Relaxed crystal structures

MgVO2 (R-3m), relaxed in r2SCAN+U:
{"group": "R-3m", "cell": {"a": 2.988, "c": 14.989}, "sites": [["V", "3a", 0, 0, 0], ["Mg", "3b", 0, 0, 0.5], ["O", "6c", 0, 0, 0.2458]]}

MgVO2 (R-3m), relaxed in r2SCANh:
{"group": "R-3m", "cell": {"a": 2.973, "c": 14.95}, "sites": [["V", "3a", 0, 0, 0], ["Mg", "3b", 0, 0, 0.5], ["O", "6c", 0, 0, 0.2459]]}

MgV3O4 (Pm-3m), relaxed in r2SCAN+U:
{"group": "Pm-3m", "cell": {"a": 4.3}, "sites": [["Mg", "1a", 0, 0, 0], ["V", "3c", 0, 0.5, 0.5], ["O", "1b", 0.5, 0.5, 0.5], ["O", "3d", 0.5, 0, 0]]}

Mg4VO5 (R-3m), relaxed in r2SCAN+U:
{"group": "R-3m", "cell": {"a": 2.978, "c": 36.853}, "sites": [["V", "3a", 0, 0, 0], ["Mg", "6c", 0, 0, 0.4012], ["Mg", "6c", 0, 0, 0.1996], ["O", "6c", 0, 0, 0.2976], ["O", "6c", 0, 0, 0.1008], ["O", "3b", 0, 0, 0.5]]}

Mg5V3O8 (R-3m), relaxed in r2SCAN+U:
{"group": "R-3m", "cell": {"a": 5.987, "c": 14.841}, "sites": [["V", "9e", 0.5, 0, 0], ["Mg", "3a", 0, 0, 0], ["Mg", "3b", 0, 0, 0.5], ["Mg", "9d", 0.5, 0, 0.5], ["O", "6c", 0, 0, 0.2457], ["O", "18h", 0.5024, 0.4976, 0.2474]]}

Mg4VO5 (I4/mmm), relaxed in r2SCAN+U:
{"group": "I4/mmm", "cell": {"a": 2.996, "c": 21.148}, "sites": [["V", "2a", 0, 0, 0], ["Mg", "4e", 0, 0, 0.2006], ["Mg", "4e", 0, 0, 0.3991], ["O", "2b", 0, 0, 0.5], ["O", "4e", 0, 0, 0.1021], ["O", "4e", 0, 0, 0.2996]]}

Mg4VO5 (R-3m), relaxed in r2SCAN+U:
{"group": "R-3m", "cell": {"a": 2.979, "c": 73.711}, "sites": [["V", "6c", 0, 0, 0.3509], ["Mg", "6c", 0, 0, 0.0515], ["Mg", "6c", 0, 0, 0.7511], ["Mg", "6c", 0, 0, 0.4506], ["Mg", "6c", 0, 0, 0.1502], ["O", "3a", 0, 0, 0], ["O", "6c", 0, 0, 0.702], ["O", "6c", 0, 0, 0.4013], ["O", "6c", 0, 0, 0.1008], ["O", "6c", 0, 0, 0.8004], ["O", "3b", 0, 0, 0.5]]}
